Relaxed structures from a DFT study of an interstitial N2 molecule in amorphous In-Ga-Zn oxide (In:Ga:Zn = 3:1:2)

They can include metastable forms and reference structures, such as a clean host or a free molecule. Learned potentials proposed many of the starting structures, and made any amorphous part.

A periodic cell (Ga12In36N2O96Zn24), relaxed in r2SCAN:
170
Lattice="13.0138 0 0 0 13.0138 0 0 0 13.0138" pbc="T T T"
O 2.144 0.812 0.054
In 8.608 4.335 0.273
O 10.799 0.116 0.406
O 3.376 3.2 0.352
In 5.348 4.269 0.405
O 1.875 8.092 0.365
O 4.66 9.654 0.499
O 4.655 12.926 0.547
O 7.591 12.986 0.452
Zn 10.265 9.067 0.665
In 1.379 10.073 0.855
O 6.98 3.104 1.221
In 1.009 6.402 1.242
Zn 12.051 11.833 1.222
Ga 9.25 12.622 1.206
O 12.394 5.055 1.299
O 9.614 10.788 1.312
Zn 10.785 6.127 1.484
Zn 2.811 12.992 1.643
O 4.753 7.147 1.749
O 7.443 8.373 1.7
Ga 12.357 3.244 1.77
Zn 6.158 12.758 1.847
O 12.545 10.03 1.96
O 9.082 5.274 2.144
In 5.516 9.054 2.231
In 2.723 3.33 2.317
O 10.312 7.843 2.264
O 2.531 11.211 2.273
Zn 8.261 10.121 2.403
O 2.37 5.386 2.48
O 4.812 4.316 2.565
N 2.783 8.621 2.608
O 6.493 10.995 2.65
O 0.802 2.676 2.654
O 10.829 2.792 2.674
O 12.628 12.867 2.807
O 9.222 0.197 2.967
O 3.176 1.328 2.987
O 0.173 6.96 3.113
Ga 4.727 6.079 3.243
In 8.379 7.224 3.196
In 6.293 3.043 3.271
O 6.16 0.891 3.424
In 12.022 8.614 3.42
N 2.31 8.205 3.509
In 11.063 0.953 3.658
Zn 1.147 1.117 3.826
In 9.708 4.128 3.857
O 6.382 6.58 4.019
O 4.712 9.406 4.13
O 8.221 9.285 4.188
Zn 12.848 11.515 4.213
O 8.017 3.026 4.313
In 2.914 10.821 4.313
In 1.558 6.02 4.392
O 0.594 9.758 4.506
In 8.038 0.838 4.623
In 4.364 0.879 4.711
O 8.949 5.959 4.757
O 3.698 6.421 4.752
In 6.411 10.619 4.776
O 1.567 12.33 4.905
O 11.436 4.732 4.98
O 12.598 1.475 5.114
O 4.978 2.87 5.121
O 11.105 11.741 5.14
O 10.921 8.395 5.205
O 1.465 4.194 5.262
O 4.603 11.874 5.299
In 9.698 10.201 5.438
O 8.028 11.749 5.491
O 9.841 1.54 5.569
O 2.557 1.632 5.633
Zn 7.174 5.91 5.639
Zn 3.172 3.5 5.769
In 4.439 8.101 5.824
In 12.679 3.384 6.002
In 10.522 6.378 6.014
O 1.112 7.249 6.132
Ga 1.01 9.101 6.143
O 2.855 9.661 6.192
O 6.838 0.999 6.367
Ga 1.667 0.306 6.525
O 6.091 9.44 6.544
In 11.209 0.293 6.63
O 6.602 4.609 6.931
In 5.934 2.676 7.09
Zn 9.634 2.711 7.22
O 7.876 6.912 7.217
O 9.864 4.678 7.333
O 9.232 9.518 7.37
In 4.232 11.153 7.419
O 0.089 12.857 7.389
O 3.697 4.191 7.473
Ga 7.542 8.671 7.483
O 12.885 9.52 7.511
In 7.633 12.44 7.479
O 11.595 2.226 7.67
O 0.111 4.693 7.746
Ga 0.402 6.548 7.661
O 11.601 6.924 7.745
O 4.585 7.281 7.712
O 2.964 12.753 7.691
Zn 5.052 5.471 7.875
O 9.619 12.604 7.869
Zn 11.031 8.82 8.039
O 1.408 2.19 8.441
In 8.019 5.108 8.51
O 5.926 11.889 8.455
O 8.205 2.849 8.614
In 0.231 11.231 8.589
In 2.025 4.224 8.68
O 4.979 1.914 8.76
Zn 3.24 7.73 8.95
Zn 3.046 1.247 9.001
In 11.197 4.957 8.975
O 1.712 6.5 8.996
O 3.764 9.825 8.986
Ga 12.72 1.996 9.188
O 7.151 8.994 9.265
O 6.044 4.956 9.585
Zn 10.088 12.285 9.722
Zn 5.434 0.226 9.843
O 11.646 11.202 9.825
O 9.402 5.677 9.923
O 10.61 8.684 9.937
O 1.751 11.487 9.857
Zn 5 3.313 10.139
O 10.126 1.132 10.214
Ga 8.514 2.004 10.225
O 12.007 3.413 10.205
O 3.066 3.656 10.349
In 5.402 9.39 10.279
In 8.758 9.423 10.441
O 12.16 6.126 10.517
O 0.818 8.938 10.476
Ga 2.42 9.894 10.539
O 7.162 0.773 10.619
O 12.915 0.797 10.598
O 3.632 0.569 10.779
Zn 0.861 7.052 10.852
O 3.441 8.295 10.854
O 8.954 11.336 10.978
Zn 5.91 6.066 11.089
In 10.373 7.001 11.279
In 12.108 9.82 11.273
O 5.667 11.227 11.303
In 1.44 12.684 11.519
O 5.935 7.902 11.675
Zn 7.395 12.126 11.655
In 11.293 1.377 11.861
O 5.396 2.561 11.961
O 8.7 2.72 11.959
Zn 2.707 4.515 11.984
In 12.276 4.581 12.014
O 1.16 5.609 12.233
O 8.917 8.294 12.204
O 2.712 10.866 12.191
O 4.269 5.679 12.254
Ga 3.8 1.52 12.411
O 11.653 8.293 12.588
O 0.085 11.281 12.599
Zn 7.084 1.762 12.663
O 10.344 5.394 12.668
O 7.008 5.559 12.741
Ga 4.454 11.276 12.704
In 3.948 7.708 12.835
O 12.248 2.755 13.007
Zn 7.333 7.515 12.988

A periodic cell (Ga12In36N2O96Zn24), relaxed in HSE06:
170
Lattice="13.0138 0 0 0 13.0138 0 0 0 13.0138" pbc="T T T"
O 2.165 0.793 0.028
O 3.372 3.193 0.346
In 8.592 4.356 0.278
O 10.812 0.097 0.428
In 5.336 4.263 0.411
O 1.883 8.083 0.387
O 4.657 9.647 0.513
O 4.665 12.906 0.55
O 7.606 12.994 0.462
Zn 10.245 9.068 0.667
In 1.383 10.061 0.855
O 6.96 3.116 1.224
In 1.013 6.39 1.243
Zn 12.056 11.807 1.249
Ga 9.257 12.623 1.223
O 12.384 5.071 1.291
O 9.603 10.791 1.329
Zn 10.77 6.133 1.471
Zn 2.835 12.977 1.623
O 7.438 8.363 1.715
Ga 12.344 3.264 1.76
O 4.751 7.157 1.76
O 12.557 10 1.95
Zn 6.173 12.749 1.851
O 9.081 5.273 2.146
In 5.518 9.053 2.235
In 2.706 3.317 2.294
O 10.309 7.844 2.267
O 2.527 11.201 2.274
Zn 8.252 10.113 2.414
O 2.35 5.358 2.471
O 0.792 2.657 2.605
O 4.809 4.31 2.568
N 2.791 8.626 2.62
O 10.834 2.806 2.684
O 6.488 10.986 2.664
O 12.595 12.853 2.841
O 9.23 0.21 2.979
O 3.152 1.325 2.975
O 0.197 6.954 3.115
Ga 4.758 6.077 3.241
In 8.382 7.223 3.206
In 6.285 3.032 3.262
O 6.155 0.891 3.429
In 12.037 8.596 3.409
N 2.319 8.218 3.514
In 11.059 0.98 3.664
Zn 1.118 1.106 3.802
In 9.695 4.131 3.85
O 6.414 6.535 4.008
O 4.718 9.406 4.131
O 8.221 9.281 4.197
O 8.016 3.021 4.278
In 2.921 10.826 4.309
Zn 12.827 11.515 4.26
In 1.582 6.011 4.383
O 0.57 9.751 4.512
In 8.045 0.848 4.623
In 4.335 0.872 4.675
O 3.71 6.442 4.727
O 8.969 5.969 4.764
In 6.406 10.616 4.783
O 1.571 12.319 4.89
O 11.425 4.7 4.976
O 12.597 1.48 5.111
O 4.964 2.841 5.109
O 1.455 4.185 5.235
O 10.927 8.372 5.179
O 11.087 11.707 5.189
O 4.596 11.883 5.292
In 9.693 10.172 5.44
O 8.01 11.747 5.492
O 9.852 1.536 5.567
O 2.562 1.61 5.641
Zn 7.192 5.891 5.649
Zn 3.149 3.479 5.779
In 4.415 8.115 5.826
In 12.683 3.377 5.997
In 10.571 6.36 5.982
O 1.125 7.245 6.121
Ga 1.005 9.096 6.137
O 2.848 9.667 6.176
O 6.919 1.048 6.392
Ga 1.665 0.277 6.508
O 6.075 9.443 6.542
In 11.199 0.285 6.635
O 6.61 4.572 6.934
In 5.9 2.669 7.054
Zn 9.656 2.721 7.241
O 9.876 4.7 7.331
O 7.768 6.897 7.258
O 9.224 9.469 7.346
In 4.243 11.16 7.428
O 0.085 12.824 7.356
O 3.686 4.208 7.458
Ga 7.518 8.666 7.492
O 12.9 9.518 7.519
In 7.647 12.453 7.464
Ga 0.423 6.534 7.644
O 11.611 2.207 7.669
O 0.129 4.687 7.729
O 11.625 6.916 7.718
O 4.544 7.27 7.688
O 2.948 12.727 7.687
Zn 5.07 5.473 7.862
O 9.618 12.609 7.887
Zn 11.035 8.798 8.038
O 5.932 11.933 8.423
O 1.411 2.2 8.462
In 8.019 5.1 8.517
In 0.227 11.23 8.585
O 4.973 1.936 8.734
O 8.277 2.883 8.668
In 2.033 4.223 8.675
Zn 3.043 1.23 8.985
In 11.192 4.991 8.969
O 1.707 6.496 8.993
Zn 3.239 7.728 8.958
O 3.782 9.836 8.994
Ga 12.724 2.025 9.203
O 7.147 9.042 9.267
O 6.044 4.971 9.584
Zn 10.092 12.288 9.738
Zn 5.464 0.272 9.82
O 9.405 5.722 9.897
O 10.601 8.705 9.93
O 11.673 11.225 9.85
O 1.735 11.478 9.862
Zn 4.993 3.326 10.127
O 12.016 3.456 10.18
O 10.141 1.126 10.281
Ga 8.546 2.02 10.262
O 3.069 3.697 10.343
In 5.404 9.389 10.293
In 8.755 9.428 10.439
O 12.142 6.143 10.52
O 0.829 8.937 10.495
Ga 2.427 9.895 10.541
O 7.177 0.794 10.634
O 12.943 0.83 10.617
O 3.656 0.578 10.76
Zn 0.852 7.043 10.841
O 3.451 8.301 10.857
O 8.946 11.33 10.972
Zn 5.902 6.056 11.108
In 10.364 7.021 11.272
In 12.124 9.826 11.268
O 5.687 11.2 11.322
In 1.438 12.667 11.519
O 5.925 7.901 11.673
Zn 7.4 12.139 11.656
In 11.338 1.332 11.895
O 5.386 2.57 11.96
O 8.676 2.755 11.979
Zn 2.702 4.525 11.988
In 12.248 4.596 12.002
O 1.138 5.6 12.236
O 8.901 8.298 12.188
O 2.724 10.86 12.188
O 4.264 5.684 12.282
Ga 3.802 1.521 12.389
O 11.624 8.325 12.566
O 0.102 11.276 12.611
Zn 7.081 1.775 12.668
O 10.323 5.414 12.656
Ga 4.463 11.263 12.704
O 6.993 5.561 12.759
In 3.948 7.712 12.842
O 12.201 2.785 12.999
Zn 7.321 7.525 12.989
